Relaxed structures from a DFT study of HCN adsorbed on Al/Rh-terminated RhAl(110)

They can include metastable forms and reference structures, such as a clean host or a free molecule. Learned potentials proposed many of the starting structures, and made any amorphous part.

A slab (Al32CHNRh32), relaxed in rev-vdW-DF2 with the first 32 atoms held:
67
Lattice="10.3569 0 0 -3.4523 9.7646 0 0 0 25" pbc="T T F"
Rh 0.863 1.221 6
Al 3.452 1.221 6
Rh 6.042 1.221 6
Al 8.631 1.221 6
Al 0 3.662 6
Rh 2.589 3.662 6
Al 5.178 3.662 6
Rh 7.768 3.662 6
Rh -0.863 6.103 6
Al 1.726 6.103 6
Rh 4.315 6.103 6
Al 6.905 6.103 6
Al -1.726 8.544 6
Rh 0.863 8.544 6
Al 3.452 8.544 6
Rh 6.042 8.544 6
Al 0 0 8.114
Rh 2.589 0 8.114
Al 5.178 0 8.114
Rh 7.768 0 8.114
Rh -0.863 2.441 8.114
Al 1.726 2.441 8.114
Rh 4.315 2.441 8.114
Al 6.905 2.441 8.114
Al -1.726 4.882 8.114
Rh 0.863 4.882 8.114
Al 3.452 4.882 8.114
Rh 6.042 4.882 8.114
Rh -2.589 7.324 8.114
Al 0 7.324 8.114
Rh 2.589 7.324 8.114
Al 5.179 7.324 8.114
Rh 0.852 1.231 10.179
Al 3.448 1.224 10.228
Rh 6.051 1.213 10.182
Al 8.63 1.221 10.248
Rh 2.572 3.683 10.227
Al 5.187 3.656 10.245
Rh 7.778 3.655 10.182
Rh -0.858 6.092 10.201
Al 1.724 6.104 10.208
Rh 4.29 6.112 10.227
Al 6.899 6.106 10.228
Rh 0.875 8.543 10.201
Al -1.74 8.554 10.238
Rh 6.029 8.551 10.179
Al -0.007 3.659 10.254
Al 3.453 8.552 10.254
Rh 2.573 0.022 12.237
Rh 4.327 2.394 12.236
Rh 6.09 4.887 12.236
Rh 7.741 7.331 12.237
Rh -0.857 2.444 12.263
Rh 0.869 4.983 12.3
Rh 2.496 7.284 12.3
Rh 4.315 9.758 12.263
Al 1.733 2.447 12.417
Al 6.902 2.443 12.424
Al -1.718 4.897 12.447
Al 5.175 7.316 12.417
Al -0.112 7.403 12.398
Al -3.45 9.763 12.428
Al 1.715 9.752 12.447
Al 3.638 4.751 12.536
N 2.445 5.594 13.756
C 1.397 6.336 13.924
H 0.979 6.631 14.897

A slab (Al32CHNRh32), relaxed in rev-vdW-DF2 with the first 32 atoms held:
67
Lattice="10.3569 0 0 -3.4523 9.7646 0 0 0 25" pbc="T T F"
Rh 0.863 1.221 6
Al 3.452 1.221 6
Rh 6.042 1.221 6
Al 8.631 1.221 6
Al 0 3.662 6
Rh 2.589 3.662 6
Al 5.178 3.662 6
Rh 7.768 3.662 6
Rh -0.863 6.103 6
Al 1.726 6.103 6
Rh 4.315 6.103 6
Al 6.905 6.103 6
Al -1.726 8.544 6
Rh 0.863 8.544 6
Al 3.452 8.544 6
Rh 6.042 8.544 6
Al 0 0 8.114
Rh 2.589 0 8.114
Al 5.178 0 8.114
Rh 7.768 0 8.114
Rh -0.863 2.441 8.114
Al 1.726 2.441 8.114
Rh 4.315 2.441 8.114
Al 6.905 2.441 8.114
Al -1.726 4.882 8.114
Rh 0.863 4.882 8.114
Al 3.452 4.882 8.114
Rh 6.042 4.882 8.114
Rh -2.589 7.324 8.114
Al 0 7.324 8.114
Rh 2.589 7.324 8.114
Al 5.179 7.324 8.114
Rh 0.862 1.215 10.183
Al 3.457 1.211 10.247
Rh 6.019 1.236 10.218
Al 8.628 1.217 10.244
Rh 2.602 3.653 10.203
Al 5.188 3.66 10.247
Rh 7.775 3.659 10.187
Rh -0.843 6.089 10.203
Rh 4.32 6.105 10.183
Al 6.915 6.107 10.239
Al -1.727 8.533 10.239
Rh 0.868 8.538 10.187
Al 3.454 8.547 10.244
Rh 6.041 8.544 10.187
Al 0.006 3.665 10.257
Al 1.725 6.096 10.257
Rh 9.492 2.43 12.249
Rh 6.066 4.893 12.236
Rh -2.582 7.318 12.25
Rh 2.599 7.329 12.249
Rh -0.865 9.737 12.236
Rh 7.768 -0.001 12.251
Rh 4.316 2.441 12.299
Rh 0.873 4.874 12.334
Al 1.693 2.376 12.364
Al 6.918 2.435 12.436
Al 3.502 4.935 12.365
Al 1.736 9.754 12.436
Al -1.715 4.888 12.459
Al -0.002 7.31 12.459
Al 5.196 7.338 12.454
Al 6.897 9.743 12.454
N 3.109 3.295 13.806
C 2.036 4.051 13.872
H 1.658 4.316 14.877

A slab (Al32CHNRh32), relaxed in rev-vdW-DF2 with the first 32 atoms held:
67
Lattice="10.3569 0 0 -3.4523 9.7646 0 0 0 25" pbc="T T F"
Rh 0.863 1.221 6
Al 3.452 1.221 6
Rh 6.042 1.221 6
Al 8.631 1.221 6
Al 0 3.662 6
Rh 2.589 3.662 6
Al 5.178 3.662 6
Rh 7.768 3.662 6
Rh -0.863 6.103 6
Al 1.726 6.103 6
Rh 4.315 6.103 6
Al 6.905 6.103 6
Al -1.726 8.544 6
Rh 0.863 8.544 6
Al 3.452 8.544 6
Rh 6.042 8.544 6
Al 0 0 8.114
Rh 2.589 0 8.114
Al 5.178 0 8.114
Rh 7.768 0 8.114
Rh -0.863 2.441 8.114
Al 1.726 2.441 8.114
Rh 4.315 2.441 8.114
Al 6.905 2.441 8.114
Al -1.726 4.882 8.114
Rh 0.863 4.882 8.114
Al 3.452 4.882 8.114
Rh 6.042 4.882 8.114
Rh -2.589 7.324 8.114
Al 0 7.324 8.114
Rh 2.589 7.324 8.114
Al 5.179 7.324 8.114
Rh 0.862 1.22 10.184
Rh 6.007 1.246 10.207
Al 8.629 1.219 10.245
Rh 2.624 3.637 10.207
Al 0.003 3.664 10.245
Rh 7.769 3.663 10.184
Rh -0.862 6.102 10.183
Al 1.725 6.1 10.245
Rh 4.316 6.105 10.184
Al 6.909 6.109 10.247
Al -1.73 8.538 10.248
Rh 0.863 8.543 10.184
Al 3.454 8.547 10.245
Rh 6.041 8.545 10.183
Al 3.447 1.213 10.268
Al 5.184 3.67 10.267
Rh 7.762 0.005 12.244
Rh 0.869 4.878 12.244
Rh -0.863 2.441 12.253
Rh 6.055 4.901 12.252
Rh -2.589 7.324 12.259
Rh 2.589 7.324 12.253
Rh -0.876 9.747 12.253
Al 1.692 2.439 12.394
Rh 4.317 2.443 12.417
Al 6.94 2.444 12.392
Al -1.712 4.894 12.449
Al 3.443 4.917 12.392
Al -0.006 7.307 12.45
Al 5.185 7.341 12.449
Al 1.735 9.732 12.394
Al 6.891 9.754 12.45
N 4.322 2.453 14.425
C 4.327 2.46 15.585
H 4.331 2.468 16.658

A slab (Al32CHNRh32), relaxed in rev-vdW-DF2 with the first 32 atoms held:
67
Lattice="10.3569 0 0 -3.4523 9.7646 0 0 0 25" pbc="T T F"
Rh 0.863 1.221 6
Al 3.452 1.221 6
Rh 6.042 1.221 6
Al 8.631 1.221 6
Al 0 3.662 6
Rh 2.589 3.662 6
Al 5.178 3.662 6
Rh 7.768 3.662 6
Rh -0.863 6.103 6
Al 1.726 6.103 6
Rh 4.315 6.103 6
Al 6.905 6.103 6
Al -1.726 8.544 6
Rh 0.863 8.544 6
Al 3.452 8.544 6
Rh 6.042 8.544 6
Al 0 0 8.114
Rh 2.589 0 8.114
Al 5.178 0 8.114
Rh 7.768 0 8.114
Rh -0.863 2.441 8.114
Al 1.726 2.441 8.114
Rh 4.315 2.441 8.114
Al 6.905 2.441 8.114
Al -1.726 4.882 8.114
Rh 0.863 4.882 8.114
Al 3.452 4.882 8.114
Rh 6.042 4.882 8.114
Rh -2.589 7.324 8.114
Al 0 7.324 8.114
Rh 2.589 7.324 8.114
Al 5.179 7.324 8.114
Rh 0.859 1.219 10.184
Al 3.446 1.222 10.24
Rh 6.056 1.216 10.185
Al 8.643 1.242 10.239
Al 0 3.662 10.245
Rh 2.579 3.668 10.178
Al 5.179 3.657 10.225
Rh 7.778 3.658 10.181
Rh -0.855 6.101 10.185
Rh 4.31 6.115 10.213
Al 6.911 6.098 10.242
Al -1.735 8.541 10.235
Rh 0.872 8.53 10.203
Rh 6.006 8.548 10.224
Al 1.733 6.11 10.266
Al 3.448 8.546 10.252
Rh 2.559 0.001 12.245
Rh 4.299 2.458 12.234
Rh 6.042 4.839 12.227
Rh -2.586 7.327 12.24
Rh 7.676 0.049 12.344
Rh -0.863 2.442 12.261
Rh 0.864 4.879 12.256
Rh 2.592 7.43 12.318
Al 5.092 0.069 12.403
Al 1.722 2.435 12.438
Al 3.447 4.864 12.402
Al 8.62 4.885 12.429
Al -0.01 7.326 12.436
Al 6.877 9.759 12.42
Al 6.896 2.45 12.47
Al 5.263 7.195 12.517
N 3.968 7.635 14.016
C 4.21 8.883 14.129
H 4.413 9.369 15.099
